Relaxed structures from a DFT study of atomic Si adsorbed on Si-terminated HfSi(210) (axes b < c < a)

They can include metastable forms and reference structures, such as a clean host or a free molecule. Learned potentials proposed many of the starting structures, and made any amorphous part.

A slab (Hf24Si25), relaxed in rev-vdW-DF2 with the first 20 atoms held:
49
Lattice="11.48 0 0 -4.7718 9.3161 0 0 0 20" pbc="T T F"
Si 0.788 1.233 6
Si 4.815 4.577 6
Si -1.598 5.891 6
Si 2.429 9.235 6
Hf 9.566 1.217 6.156
Hf 3.223 2.393 6.156
Hf 7.18 5.875 6.156
Hf 0.837 7.051 6.156
Hf 6.514 2.595 6.669
Hf 0.172 3.771 6.669
Hf 4.129 7.253 6.669
Hf -2.214 8.428 6.669
Si 4.923 0.411 6.825
Si 8.95 3.754 6.825
Si 2.537 5.069 6.825
Si 6.564 8.412 6.825
Si 2.329 3.303 8.543
Si 7.395 4.618 8.543
Si -0.057 7.961 8.543
Si 5.009 9.276 8.543
Hf 7.077 0.01 8.69
Hf 0.734 1.107 8.763
Hf 4.689 4.589 8.759
Hf -1.651 5.768 8.767
Hf 4.032 1.341 9.242
Hf 9.177 2.487 9.248
Hf 1.636 5.957 9.221
Hf 6.812 7.139 9.245
Si 4.097 7.141 9.324
Si -2.315 8.424 9.348
Si 6.458 2.53 9.418
Si 0.067 3.752 9.359
Si 2.468 7.948 10.887
Hf 2.233 3.354 11.192
Hf 7.369 4.538 11.202
Hf -0.172 8.007 11.216
Hf 4.922 9.158 11.223
Si -0.175 2.065 11.342
Si 4.954 3.336 11.394
Si -2.536 6.738 11.356
Hf 1.584 0.088 11.633
Hf -0.809 4.734 11.635
Hf 6.752 1.13 11.711
Hf 4.302 5.961 11.679
Si 6.665 7.193 12.05
Si 3.969 1.215 12.062
Si 9.015 2.558 12.053
Si 1.583 5.883 12.1
Si 2.879 8.058 13.147

A slab (Hf24Si25), relaxed in rev-vdW-DF2 with the first 20 atoms held:
49
Lattice="11.48 0 0 -4.7718 9.3161 0 0 0 20" pbc="T T F"
Si 0.788 1.233 6
Si 4.815 4.577 6
Si -1.598 5.891 6
Si 2.429 9.235 6
Hf 9.566 1.217 6.156
Hf 3.223 2.393 6.156
Hf 7.18 5.875 6.156
Hf 0.837 7.051 6.156
Hf 6.514 2.595 6.669
Hf 0.172 3.771 6.669
Hf 4.129 7.253 6.669
Hf -2.214 8.428 6.669
Si 4.923 0.411 6.825
Si 8.95 3.754 6.825
Si 2.537 5.069 6.825
Si 6.564 8.412 6.825
Si 2.329 3.303 8.543
Si 7.395 4.618 8.543
Si -0.057 7.961 8.543
Si 5.009 9.276 8.543
Hf 2.299 9.271 8.746
Hf 0.727 1.103 8.762
Hf 4.687 4.608 8.757
Hf -1.647 5.762 8.76
Hf 4.038 1.342 9.246
Hf 9.191 2.489 9.246
Hf 1.643 5.994 9.241
Hf 6.796 7.15 9.271
Si 6.465 2.53 9.356
Si 0.082 3.756 9.355
Si 4.067 7.172 9.35
Si -2.305 8.419 9.358
Hf 2.241 3.327 11.189
Hf 7.385 4.527 11.192
Hf -0.142 7.986 11.18
Hf 4.926 9.159 11.189
Si -0.14 2.053 11.349
Si -2.509 6.726 11.339
Si 2.531 7.969 11.329
Si 4.958 3.337 11.351
Hf 6.752 1.245 11.625
Hf -0.793 4.729 11.637
Hf 4.36 5.921 11.64
Hf 1.669 0.085 11.698
Si 4.047 1.21 12.069
Si 9.04 2.56 12.052
Si 1.606 5.844 12.063
Si 6.686 7.187 12.088
Si 6.366 9.271 13.403
